Relaxed point defects in CsGaSe2 (C2/c)

Each is one defect in a periodic cell, named by the atoms that it adds and removes. Nearby atoms may have rearranged, and its site needn't be the most stable one. Unless it was free, the lattice is the bulk crystal's, which may come from another functional.

Se in place of one Ga atom (Cs12Ga11Se25, charge +2, atomic moments summing to 0.6 μB), loosely relaxed in r2SCAN+rVV10:
48
Lattice="0 -12.4949 0 1.2426 -6.2475 -11.2642 11.344 -6.2475 -0.0054" pbc="T T T"
Se 2.491 -16.97 -10.911
Se 9.891 -17.356 -10.758
Se 6.231 -11.287 -10.676
Cs 11.901 -20.241 -9.85
Ga 8.143 -18.813 -9.897
Cs 4.469 -8.065 -9.919
Cs 8.145 -14.303 -9.783
Ga 4.407 -12.611 -9.809
Se 12.092 -12.319 -9.8
Se 6.335 -17.473 -9.033
Se 2.674 -11.138 -8.976
Se 10.259 -10.976 -8.911
Se 8.65 -20.178 -7.956
Se 1.106 -7.576 -7.896
Se 4.927 -13.884 -7.844
Ga 6.836 -18.797 -7.078
Cs 10.612 -17.067 -7.124
Ga 3.13 -12.488 -7.018
Cs 6.772 -10.792 -6.985
Cs 3.248 -16.972 -6.914
Ga 10.696 -12.398 -6.906
Se 1.311 -13.863 -6.206
Se 8.951 -13.821 -6.202
Se 5.041 -7.645 -6.189
Se 7.404 -17.466 -5.148
Se 3.638 -11.187 -5.052
Se 11.338 -11.185 -4.997
Ga 1.818 -12.543 -4.273
Cs 9.41 -8.036 -4.319
Cs 5.634 -14.3 -4.201
Ga 9.484 -12.555 -4.184
Ga 5.654 -6.364 -4.231
Cs 1.912 -8.038 -4.139
Se 11.303 -17.407 -3.495
Se 7.686 -11.182 -3.407
Se 3.897 -4.987 -3.282
Se 6.294 -7.648 -2.269
Se 2.33 -13.781 -2.23
Se 10.01 -13.85 -2.237
Cs 8.046 -16.948 -1.551
Ga 0.69 -12.219 -1.516
Cs 4.595 -10.782 -1.475
Ga 8.187 -12.479 -1.435
Ga 4.496 -6.331 -1.382
Cs 0.673 -4.521 -1.339
Se 6.397 -13.867 -0.594
Se 2.612 -7.68 -0.525
Se 10.227 -7.345 -0.449

Cs in place of one Se atom (Cs13Ga12Se23, charge +1), relaxed in r2SCAN+rVV10:
48
Lattice="0 -12.4949 0 1.2426 -6.2475 -11.2642 11.344 -6.2475 -0.0054" pbc="T T T"
Se 9.767 -17.381 -10.812
Se 6.246 -11.289 -10.565
Ga 12.051 -12.831 -10.213
Cs 3.076 -16.477 -10.069
Ga 8.043 -18.828 -9.96
Cs 8.186 -14.256 -9.856
Cs 4.493 -8.183 -9.865
Cs 11.648 -20.148 -9.783
Ga 4.331 -12.549 -9.814
Se 10.555 -11.113 -9.276
Se 6.245 -17.456 -9.072
Se 2.564 -11.165 -8.944
Se 8.564 -20.12 -7.981
Se 1.363 -7.511 -8.039
Se 4.77 -13.944 -7.881
Ga 10.882 -12.385 -7.24
Ga 6.809 -18.732 -7.076
Cs 10.672 -16.927 -7.033
Ga 3.031 -12.499 -6.972
Cs 6.85 -10.767 -7.024
Cs 3.128 -16.934 -6.449
Se 9.017 -13.731 -6.414
Se 1.195 -13.761 -6.063
Se 5.041 -7.583 -6.14
Se 11.266 -11.137 -5.189
Se 7.434 -17.428 -5.148
Se 3.649 -11.232 -5.022
Ga 9.49 -12.542 -4.366
Cs 5.772 -14.254 -4.29
Cs 9.415 -7.974 -4.266
Cs 1.86 -8.039 -4.239
Ga 5.664 -6.295 -4.192
Ga 1.846 -12.543 -4.041
Se 7.687 -11.184 -3.497
Se 3.982 -4.841 -3.203
Se 11.516 -17.4 -3.006
Se 9.951 -13.864 -2.382
Se 6.205 -7.623 -2.254
Se 2.429 -13.89 -2.12
Cs 4.628 -10.793 -1.639
Cs 8.167 -17.065 -1.476
Ga 8.158 -12.495 -1.518
Cs 0.565 -4.527 -1.506
Ga 4.482 -6.231 -1.328
Ga 0.492 -12.749 -1.151
Se 6.37 -13.9 -0.668
Se 9.839 -7.954 -0.741
Se 2.538 -7.489 -0.609

Cs in place of one Se atom (Cs13Ga12Se23, charge +3), relaxed in r2SCAN+rVV10:
48
Lattice="0 -12.4949 0 1.2426 -6.2475 -11.2642 11.344 -6.2475 -0.0054" pbc="T T T"
Se 9.772 -17.296 -10.798
Se 6.299 -11.308 -10.541
Cs 2.955 -16.743 -10.364
Ga 7.999 -18.736 -10.002
Ga 11.577 -13.053 -9.826
Ga 4.359 -12.552 -9.827
Cs 11.669 -20.134 -9.748
Cs 7.902 -14.376 -9.691
Cs 4.682 -8.266 -9.743
Se 10.438 -11.136 -9.165
Se 6.125 -17.478 -9.104
Se 2.567 -11.164 -8.985
Se 8.512 -20.097 -8.075
Se 1.426 -7.519 -7.981
Se 4.718 -13.967 -7.901
Ga 6.785 -18.703 -7.103
Cs 10.667 -16.975 -7.053
Ga 3.043 -12.467 -7.008
Ga 10.938 -12.338 -7.047
Cs 6.885 -10.807 -7.01
Cs 3.236 -16.898 -6.495
Se 9.144 -13.742 -6.309
Se 5.086 -7.578 -6.081
Se 1.245 -13.75 -6.017
Se 7.449 -17.355 -5.223
Se 3.682 -11.13 -5.077
Se 11.394 -11.099 -5.073
Cs 9.277 -8.018 -4.543
Cs 5.839 -14.192 -4.345
Ga 9.592 -12.518 -4.264
Cs 1.946 -7.965 -4.158
Ga 5.736 -6.224 -4.181
Ga 1.937 -12.437 -4.134
Se 7.787 -11.137 -3.49
Se 11.387 -17.382 -3.174
Se 4.048 -4.797 -3.165
Se 10.032 -13.813 -2.271
Se 6.39 -7.506 -2.238
Se 2.467 -13.739 -2.06
Ga 0.332 -12.927 -1.744
Cs 4.777 -10.622 -1.707
Cs 8.051 -16.878 -1.476
Ga 8.196 -12.437 -1.496
Cs 0.713 -4.578 -1.419
Ga 4.574 -6.226 -1.322
Se 6.327 -13.768 -0.728
Se 9.964 -7.816 -0.632
Se 2.669 -7.562 -0.595

Cs in place of one Se atom (Cs13Ga12Se23, charge -1), loosely relaxed in r2SCAN+rVV10:
48
Lattice="0 -12.4949 0 1.2426 -6.2475 -11.2642 11.344 -6.2475 -0.0054" pbc="T T T"
Se 9.852 -17.424 -10.745
Se 6.245 -11.075 -10.715
Cs 3.429 -16.127 -9.976
Cs 4.162 -8.018 -9.984
Ga 8.082 -18.832 -9.891
Cs 8.498 -14.146 -9.924
Ga 4.385 -12.382 -9.922
Cs 11.594 -20.358 -9.796
Ga 1.085 -6.144 -9.751
Se 2.513 -11.146 -9.074
Se 6.354 -17.42 -8.978
Se 10.203 -11.119 -8.92
Se 5.001 -13.724 -8.002
Se 8.624 -20.119 -7.92
Se 1.036 -7.845 -7.647
Ga 10.677 -12.556 -7.083
Ga 3.103 -12.466 -7.128
Cs 6.978 -10.745 -7.054
Ga 6.866 -18.754 -7.014
Cs 10.555 -17.042 -7.04
Cs 2.857 -17.28 -6.637
Se 1.346 -13.894 -6.347
Se 8.766 -13.844 -6.223
Se 5.088 -7.644 -6.167
Se 3.67 -11.205 -5.184
Se 7.48 -17.493 -5.061
Se 11.143 -11.234 -5.04
Cs 5.659 -14.292 -4.344
Ga 1.837 -12.6 -4.283
Ga 9.372 -12.625 -4.254
Cs 1.823 -8.126 -4.17
Ga 5.674 -6.349 -4.211
Cs 9.555 -8.02 -4.076
Se 11.384 -17.468 -3.601
Se 7.613 -11.197 -3.384
Se 3.952 -4.877 -3.382
Se 2.517 -13.981 -2.495
Se 9.925 -13.888 -2.254
Se 6.191 -7.618 -2.213
Cs 4.481 -10.896 -1.731
Cs 0.495 -4.374 -1.498
Cs 8.375 -17.129 -1.391
Ga 8.124 -12.512 -1.434
Ga 4.487 -6.11 -1.415
Ga 0.952 -12.165 -1.228
Se 2.502 -7.281 -0.717
Se 6.343 -13.907 -0.574
Se 10.396 -7.514 -0.504

Cs in place of one Se atom (Cs13Ga12Se23, charge +2, atomic moments summing to 0.5 μB), relaxed in r2SCAN+rVV10:
48
Lattice="0 -12.4949 0 1.2426 -6.2475 -11.2642 11.344 -6.2475 -0.0054" pbc="T T T"
Se 9.788 -17.327 -10.801
Se 6.278 -11.286 -10.539
Cs 3.026 -16.6 -10.233
Ga 11.832 -12.922 -10.141
Ga 8.027 -18.766 -9.99
Cs 8.026 -14.303 -9.753
Ga 4.355 -12.55 -9.81
Cs 4.617 -8.23 -9.775
Cs 11.645 -20.145 -9.744
Se 10.477 -11.142 -9.279
Se 6.189 -17.459 -9.092
Se 2.568 -11.18 -8.947
Se 1.415 -7.481 -8.093
Se 8.531 -20.098 -8.035
Se 4.744 -13.96 -7.881
Ga 10.925 -12.367 -7.202
Ga 6.8 -18.704 -7.089
Cs 10.701 -16.952 -7.035
Ga 3.035 -12.493 -6.962
Cs 6.873 -10.782 -7.002
Cs 3.219 -16.93 -6.487
Se 9.107 -13.737 -6.369
Se 5.078 -7.575 -6.094
Se 1.237 -13.776 -5.991
Se 7.444 -17.361 -5.2
Se 11.351 -11.116 -5.186
Se 3.638 -11.187 -5.015
Cs 9.354 -7.97 -4.407
Cs 5.813 -14.199 -4.317
Ga 9.575 -12.516 -4.333
Cs 1.902 -7.993 -4.199
Ga 5.717 -6.234 -4.185
Ga 1.87 -12.498 -4.025
Se 7.774 -11.141 -3.502
Se 4.031 -4.791 -3.186
Se 11.414 -17.41 -3.051
Se 10.022 -13.811 -2.33
Se 6.326 -7.525 -2.24
Se 2.427 -13.766 -1.998
Cs 4.752 -10.67 -1.676
Cs 8.095 -16.929 -1.491
Ga 8.205 -12.445 -1.512
Cs 0.688 -4.554 -1.485
Ga 0.337 -12.825 -1.343
Ga 4.545 -6.198 -1.324
Se 6.365 -13.808 -0.715
Se 9.819 -7.985 -0.719
Se 2.636 -7.514 -0.606

Ga in place of one Se atom (Cs12Ga13Se23, charge +1), relaxed in r2SCAN+rVV10:
48
Lattice="0 -12.4949 0 1.2426 -6.2475 -11.2642 11.344 -6.2475 -0.0054" pbc="T T T"
Se 9.644 -17.284 -10.786
Ga 3.122 -17.016 -10.717
Se 6.127 -11.481 -10.678
Ga 7.841 -18.712 -10.018
Cs 4.303 -8.293 -9.982
Cs 11.612 -20.354 -9.856
Ga 4.332 -12.839 -9.818
Cs 8.305 -14.184 -9.699
Ga 12.39 -11.95 -9.537
Se 5.826 -17.479 -9.269
Se 2.522 -11.377 -9.181
Se 10.241 -10.987 -8.878
Se 8.414 -19.897 -8.02
Se 4.922 -13.928 -7.783
Se 1.377 -7.309 -7.728
Ga 6.532 -18.685 -7.165
Cs 10.766 -16.884 -7.147
Ga 3.058 -12.531 -7.122
Cs 6.935 -10.759 -7.066
Ga 10.803 -12.34 -6.962
Cs 3.164 -16.85 -6.541
Se 1.166 -13.797 -6.317
Se 9.052 -13.81 -6.154
Se 4.965 -7.692 -6.159
Se 3.584 -11.125 -5.266
Se 7.132 -17.354 -5.232
Se 11.271 -11.049 -4.97
Ga 1.842 -12.552 -4.363
Cs 9.395 -7.876 -4.358
Cs 5.751 -14.192 -4.246
Ga 9.538 -12.504 -4.19
Cs 1.735 -8.056 -4.2
Ga 5.567 -6.401 -4.208
Se 11.47 -17.417 -3.39
Se 7.719 -11.141 -3.437
Se 3.723 -5.224 -3.141
Se 2.586 -13.908 -2.519
Se 6.354 -7.67 -2.274
Se 10.005 -13.786 -2.189
Cs 4.675 -10.812 -1.854
Ga 8.131 -12.461 -1.455
Cs 8.256 -17.053 -1.415
Ga 1.213 -12.214 -1.449
Cs 0.473 -4.322 -1.392
Ga 4.451 -6.576 -1.33
Se 6.346 -13.899 -0.661
Se 2.601 -8.159 -0.359
Se 10.829 -7.094 -0.22

Ga in place of one Se atom (Cs12Ga13Se23, charge +3), relaxed in r2SCAN+rVV10:
48
Lattice="0 -12.4949 0 1.2426 -6.2475 -11.2642 11.344 -6.2475 -0.0054" pbc="T T T"
Se 5.974 -11.438 -10.755
Se 10.029 -17.457 -10.64
Ga 11.478 -12.745 -9.876
Ga 8.176 -18.813 -9.81
Cs 8.018 -14.368 -9.794
Ga 4.22 -12.716 -9.772
Cs 4.572 -8.182 -9.771
Cs 11.874 -20.451 -9.361
Se 6.34 -17.471 -9.015
Se 10.092 -11.117 -8.984
Se 2.548 -11.255 -8.882
Se 1.257 -7.499 -8.123
Se 8.686 -20.143 -7.873
Se 4.867 -13.961 -7.846
Cs 10.697 -17.04 -7.103
Ga 6.924 -18.723 -7.032
Ga 10.813 -12.421 -7.025
Cs 6.923 -10.851 -6.996
Cs 3.236 -17.007 -6.941
Ga 3.185 -12.499 -6.887
Se 9.114 -13.905 -6.194
Se 5.165 -7.635 -6.197
Se 1.442 -13.826 -5.841
Se 7.487 -17.439 -5.072
Se 3.889 -11.163 -4.994
Se 11.442 -11.227 -5.049
Cs 2.11 -7.984 -4.537
Cs 9.44 -8.062 -4.319
Cs 5.734 -14.3 -4.203
Ga 9.695 -12.664 -4.237
Ga 5.689 -6.323 -4.247
Ga 2.03 -12.336 -4.063
Se 11.475 -17.076 -3.587
Se 7.96 -11.353 -3.274
Se 3.862 -4.972 -3.343
Se 6.175 -7.695 -2.308
Se 10.123 -14.046 -2.151
Se 2.327 -13.321 -1.862
Cs 7.809 -16.987 -1.46
Ga 4.334 -6.404 -1.505
Ga 0.423 -11.976 -1.439
Cs 4.775 -10.77 -1.398
Ga 8.303 -12.585 -1.254
Cs 0.671 -4.378 -1.337
Ga 0.49 -9.425 -1.212
Se 10.03 -7.259 -0.778
Se 2.476 -7.884 -0.577
Se 6.443 -13.887 -0.511

Ga in place of one Se atom (Cs12Ga13Se23, charge +5), loosely relaxed in r2SCAN+rVV10:
48
Lattice="0 -12.4949 0 1.2426 -6.2475 -11.2642 11.344 -6.2475 -0.0054" pbc="T T T"
Se 5.892 -11.392 -10.775
Se 10.016 -17.347 -10.627
Ga 11.489 -12.93 -9.901
Ga 8.184 -18.77 -9.82
Cs 7.875 -14.337 -9.711
Ga 4.135 -12.506 -9.657
Cs 4.673 -8.173 -9.673
Cs 11.856 -20.415 -9.335
Se 10.176 -11.203 -9.117
Se 6.328 -17.477 -8.983
Se 2.442 -11.095 -8.823
Se 1.257 -7.607 -8.122
Se 8.687 -20.143 -7.922
Se 4.701 -13.876 -7.821
Ga 10.844 -12.44 -7.082
Cs 6.973 -10.854 -7.108
Ga 6.937 -18.74 -7.02
Cs 3.256 -17.032 -6.963
Cs 10.565 -17.01 -6.971
Ga 3.088 -12.354 -6.841
Se 9.071 -13.829 -6.231
Se 5.239 -7.712 -6.16
Se 1.307 -13.59 -5.716
Se 11.445 -11.19 -5.123
Se 7.48 -17.487 -5.029
Se 4.005 -11.12 -4.942
Cs 2.141 -8.02 -4.764
Cs 9.276 -8.142 -4.434
Cs 5.831 -14.34 -4.256
Ga 9.611 -12.49 -4.346
Ga 5.689 -6.377 -4.218
Ga 2.297 -12.377 -3.965
Se 3.801 -5.055 -3.378
Se 7.851 -11.254 -3.345
Se 0.372 -10.809 -2.949
Se 9.946 -13.977 -2.257
Se 6.163 -7.706 -2.232
Se 2.609 -13.718 -1.934
Ga 0.623 -8.737 -1.662
Ga 0.574 -12.758 -1.549
Ga 4.345 -6.38 -1.515
Cs 7.873 -17.051 -1.4
Cs 0.706 -4.498 -1.357
Ga 8.208 -12.347 -1.266
Cs 4.693 -10.777 -1.335
Se 10.023 -7.59 -0.789
Se 6.485 -13.82 -0.555
Se 2.441 -7.939 -0.451

Ga in place of one Se atom (Cs12Ga13Se23, charge -1), relaxed in r2SCAN+rVV10:
48
Lattice="0 -12.4949 0 1.2426 -6.2475 -11.2642 11.344 -6.2475 -0.0054" pbc="T T T"
Se 9.891 -17.442 -10.713
Se 6.183 -11.21 -10.692
Ga 2.851 -17 -10.51
Ga 8.092 -18.833 -9.879
Cs 8.308 -14.232 -9.882
Ga 4.379 -12.619 -9.882
Cs 4.238 -8.068 -9.926
Cs 11.823 -20.496 -9.813
Ga 12.204 -12.3 -9.807
Se 6.249 -17.473 -9.089
Se 2.559 -11.245 -9.055
Se 10.073 -11.136 -8.963
Se 8.641 -20.084 -7.89
Se 4.931 -13.866 -7.898
Se 1.1 -7.632 -7.802
Ga 6.836 -18.709 -7.086
Ga 3.118 -12.493 -7.061
Ga 10.673 -12.468 -7.076
Cs 10.658 -16.993 -7.021
Cs 6.905 -10.746 -7.043
Cs 3.068 -16.968 -6.862
Se 1.281 -13.799 -6.207
Se 8.843 -13.83 -6.191
Se 5.064 -7.594 -6.21
Se 7.412 -17.406 -5.133
Se 3.683 -11.176 -5.132
Se 11.195 -11.165 -5.067
Ga 5.64 -6.295 -4.255
Cs 5.682 -14.246 -4.247
Ga 9.432 -12.56 -4.239
Ga 1.867 -12.528 -4.202
Cs 1.871 -7.994 -4.239
Cs 9.509 -7.956 -4.108
Se 11.471 -17.374 -3.367
Se 7.655 -11.173 -3.362
Se 3.88 -4.893 -3.379
Se 2.502 -13.911 -2.373
Se 9.966 -13.862 -2.26
Se 6.22 -7.566 -2.287
Cs 4.51 -10.752 -1.559
Cs 8.253 -17.08 -1.403
Ga 8.161 -12.509 -1.412
Ga 4.407 -6.195 -1.429
Cs 0.565 -4.464 -1.416
Ga 0.909 -12.306 -1.214
Se 6.375 -13.911 -0.574
Se 2.616 -7.593 -0.633
Se 10.334 -7.522 -0.503

Ga in place of one Se atom (Cs12Ga13Se23, charge -3), loosely relaxed in r2SCAN+rVV10:
48
Lattice="0 -12.4949 0 1.2426 -6.2475 -11.2642 11.344 -6.2475 -0.0054" pbc="T T T"
Se 9.909 -17.426 -10.704
Se 6.163 -11.187 -10.705
Ga 2.711 -16.81 -10.622
Cs 4.132 -7.953 -9.96
Cs 8.414 -14.178 -9.929
Ga 4.376 -12.627 -9.909
Ga 12.246 -12.141 -9.929
Cs 11.74 -20.478 -9.753
Ga 8.112 -18.797 -9.822
Se 2.576 -11.241 -9.055
Se 6.329 -17.402 -8.995
Se 10.019 -11.141 -8.88
Se 8.699 -20.08 -7.853
Se 4.956 -13.885 -7.929
Se 1.06 -7.706 -7.786
Cs 3.031 -17.077 -7.066
Ga 3.142 -12.523 -7.075
Ga 10.665 -12.532 -7.074
Cs 6.904 -10.762 -7.061
Ga 6.928 -18.662 -7.012
Cs 10.661 -17.003 -7.033
Se 1.33 -13.87 -6.245
Se 8.799 -13.863 -6.164
Se 5.13 -7.585 -6.198
Se 3.725 -11.219 -5.139
Se 7.501 -17.433 -4.992
Se 11.199 -11.21 -5.045
Cs 1.891 -8.05 -4.269
Cs 5.619 -14.297 -4.205
Ga 1.865 -12.57 -4.23
Ga 9.406 -12.578 -4.221
Ga 5.673 -6.312 -4.217
Cs 9.583 -7.988 -4.044
Se 11.444 -17.388 -3.558
Se 3.858 -4.925 -3.449
Se 7.6 -11.192 -3.345
Se 2.464 -13.927 -2.398
Se 6.218 -7.598 -2.254
Se 9.98 -13.841 -2.228
Cs 4.38 -10.814 -1.492
Ga 8.155 -12.503 -1.393
Ga 4.381 -6.203 -1.444
Cs 0.621 -4.456 -1.433
Cs 8.429 -17.073 -1.344
Ga 0.771 -12.093 -1.183
Se 2.578 -7.606 -0.651
Se 6.386 -13.9 -0.515
Se 10.322 -7.567 -0.536

Ga in place of one Se atom (Cs12Ga13Se23, charge +2, atomic moments summing to 0.6 μB), relaxed in r2SCAN+rVV10:
48
Lattice="0 -12.4949 0 1.2426 -6.2475 -11.2642 11.344 -6.2475 -0.0054" pbc="T T T"
Se 9.997 -17.447 -10.7
Se 6.094 -11.358 -10.683
Ga 11.814 -12.638 -10.112
Ga 8.162 -18.795 -9.867
Cs 8.101 -14.311 -9.816
Ga 4.295 -12.661 -9.76
Cs 4.602 -8.165 -9.743
Cs 11.838 -20.329 -9.326
Se 10.235 -11.126 -9.179
Se 6.333 -17.443 -9.036
Se 2.596 -11.204 -8.86
Se 1.316 -7.465 -8.167
Se 8.644 -20.109 -7.898
Se 4.882 -13.897 -7.788
Ga 10.838 -12.405 -7.187
Ga 6.88 -18.699 -7.045
Cs 10.705 -16.991 -7.027
Cs 6.938 -10.807 -7.027
Cs 3.212 -16.973 -6.922
Ga 3.166 -12.456 -6.865
Se 9.08 -13.824 -6.316
Se 5.121 -7.602 -6.17
Se 1.379 -13.758 -5.848
Se 11.361 -11.163 -5.183
Se 7.452 -17.418 -5.084
Se 3.822 -11.148 -4.928
Cs 1.997 -7.962 -4.424
Ga 9.602 -12.569 -4.33
Cs 9.38 -8.032 -4.332
Cs 5.758 -14.283 -4.199
Ga 5.66 -6.299 -4.214
Ga 2.045 -12.431 -3.97
Se 7.833 -11.257 -3.374
Se 3.857 -4.946 -3.304
Se 11.509 -17.264 -3.187
Se 10.073 -13.928 -2.309
Se 6.185 -7.653 -2.284
Se 2.45 -13.659 -1.916
Cs 7.943 -17.034 -1.444
Ga 8.282 -12.537 -1.379
Cs 4.682 -10.754 -1.393
Ga 4.366 -6.345 -1.421
Cs 0.663 -4.519 -1.381
Ga 0.453 -12.535 -1.258
Ga 0.324 -9.506 -0.947
Se 9.904 -7.7 -0.75
Se 6.452 -13.874 -0.568
Se 2.541 -7.761 -0.515

Ga in place of one Se atom (Cs12Ga13Se23, charge -2, atomic moments summing to 0.3 μB), relaxed in r2SCAN+rVV10:
48
Lattice="0 -12.4949 0 1.2426 -6.2475 -11.2642 11.344 -6.2475 -0.0054" pbc="T T T"
Se 9.949 -17.432 -10.709
Se 6.179 -11.169 -10.709
Ga 2.708 -16.958 -10.583
Cs 8.341 -14.216 -9.905
Ga 4.396 -12.601 -9.89
Ga 12.2 -12.278 -9.873
Cs 4.199 -7.957 -9.922
Cs 11.814 -20.509 -9.788
Ga 8.159 -18.809 -9.834
Se 6.385 -17.406 -9.007
Se 2.589 -11.222 -9.048
Se 10.017 -11.164 -8.929
Se 8.686 -20.103 -7.857
Se 4.954 -13.865 -7.913
Se 1.068 -7.681 -7.792
Cs 10.665 -16.998 -7.053
Ga 3.137 -12.5 -7.066
Ga 10.661 -12.506 -7.08
Ga 6.906 -18.699 -7.04
Cs 3.059 -17.032 -7.004
Cs 6.894 -10.757 -7.046
Se 1.329 -13.851 -6.239
Se 8.819 -13.85 -6.164
Se 5.104 -7.584 -6.208
Se 7.455 -17.415 -5.067
Se 3.688 -11.189 -5.127
Se 11.197 -11.191 -5.063
Cs 5.632 -14.258 -4.223
Ga 1.846 -12.55 -4.225
Ga 9.418 -12.564 -4.228
Cs 1.868 -8.038 -4.239
Ga 5.655 -6.294 -4.238
Cs 9.531 -7.986 -4.099
Se 11.403 -17.4 -3.531
Se 3.872 -4.898 -3.413
Se 7.623 -11.184 -3.347
Se 2.464 -13.887 -2.372
Se 9.978 -13.85 -2.25
Se 6.207 -7.578 -2.273
Cs 4.415 -10.788 -1.465
Cs 8.346 -17.076 -1.351
Ga 8.174 -12.498 -1.396
Ga 4.397 -6.186 -1.433
Cs 0.615 -4.439 -1.425
Ga 0.781 -12.199 -1.228
Se 2.624 -7.594 -0.624
Se 6.4 -13.893 -0.525
Se 10.273 -7.569 -0.549

Ga in place of one Cs atom (Cs11Ga13Se24, charge +2), relaxed in r2SCAN+rVV10:
48
Lattice="0 -12.4949 0 1.2426 -6.2475 -11.2642 11.344 -6.2475 -0.0054" pbc="T T T"
Se 2.542 -17.49 -10.816
Se 5.793 -11.274 -10.707
Se 10.273 -17.801 -10.473
Ga 4.232 -12.97 -10.021
Ga 8.163 -18.868 -9.855
Cs 8.329 -14.169 -9.923
Ga 12.029 -12.481 -9.911
Cs 4.253 -8.06 -9.817
Se 2.167 -11.695 -9.163
Se 6.541 -17.345 -9.009
Se 10.353 -10.973 -9.031
Ga 11.364 -19.168 -8.615
Se 4.918 -14.009 -7.965
Se 9.069 -19.97 -7.857
Se 1.105 -7.552 -7.911
Cs 6.975 -10.693 -7.268
Cs 3.02 -17.016 -7.143
Ga 3.135 -12.668 -7.146
Ga 10.695 -12.324 -7.073
Ga 7.095 -18.465 -6.971
Cs 10.566 -16.492 -6.633
Se 1.075 -13.82 -6.471
Se 8.751 -13.538 -6.247
Se 5.455 -7.547 -6.248
Se 3.605 -11.206 -5.336
Se 11.269 -11.13 -5.06
Se 7.589 -17.314 -4.964
Ga 1.765 -12.418 -4.363
Cs 2.009 -7.954 -4.366
Cs 5.723 -14.219 -4.203
Ga 9.476 -12.489 -4.187
Ga 5.788 -6.263 -4.195
Cs 9.426 -8.037 -4.1
Se 3.918 -4.948 -3.466
Se 11.433 -17.341 -3.368
Se 7.789 -11.157 -3.048
Se 2.318 -13.939 -2.613
Se 10.057 -14.004 -2.381
Se 6.247 -7.562 -2.223
Cs 4.419 -10.848 -1.572
Ga 0.674 -12.533 -1.475
Ga 4.313 -6.305 -1.498
Cs 0.67 -4.602 -1.506
Ga 8.325 -12.768 -1.356
Cs 8.264 -17.004 -1.276
Se 2.54 -7.808 -0.795
Se 10.247 -7.638 -0.55
Se 6.378 -13.928 -0.491

Ga in place of one Cs atom (Cs11Ga13Se24, charge +1, atomic moments summing to 0.6 μB), relaxed in r2SCAN+rVV10:
48
Lattice="0 -12.4949 0 1.2426 -6.2475 -11.2642 11.344 -6.2475 -0.0054" pbc="T T T"
Se 2.523 -17.463 -10.772
Se 5.938 -11.245 -10.701
Se 10.246 -17.743 -10.544
Ga 4.252 -12.818 -9.974
Ga 8.187 -18.854 -9.858
Cs 8.303 -14.173 -9.921
Ga 12.019 -12.481 -9.891
Cs 4.277 -8.06 -9.845
Se 2.267 -11.555 -9.131
Se 6.52 -17.359 -9.021
Se 10.332 -10.984 -9.018
Ga 11.486 -19.508 -8.897
Se 4.926 -13.947 -7.952
Se 8.951 -20.001 -7.855
Se 1.109 -7.571 -7.907
Cs 6.963 -10.688 -7.165
Cs 3.019 -16.976 -7.139
Ga 3.123 -12.619 -7.117
Ga 10.698 -12.356 -7.076
Ga 7.061 -18.567 -7.008
Cs 10.594 -16.666 -6.754
Se 1.144 -13.812 -6.37
Se 8.791 -13.626 -6.27
Se 5.301 -7.527 -6.252
Se 3.635 -11.215 -5.253
Se 11.252 -11.141 -5.069
Se 7.548 -17.351 -5.007
Ga 1.801 -12.494 -4.325
Cs 1.97 -7.97 -4.33
Cs 5.717 -14.234 -4.218
Ga 9.455 -12.512 -4.221
Ga 5.735 -6.261 -4.221
Cs 9.444 -8.012 -4.12
Se 11.454 -17.371 -3.358
Se 3.896 -4.928 -3.432
Se 7.739 -11.159 -3.16
Se 2.373 -13.918 -2.476
Se 10.026 -13.971 -2.384
Se 6.238 -7.567 -2.257
Cs 4.408 -10.816 -1.522
Ga 4.347 -6.279 -1.469
Cs 0.651 -4.597 -1.504
Ga 8.305 -12.677 -1.374
Ga 0.684 -12.511 -1.437
Cs 8.258 -16.984 -1.294
Se 2.563 -7.735 -0.73
Se 6.38 -13.886 -0.525
Se 10.233 -7.615 -0.544
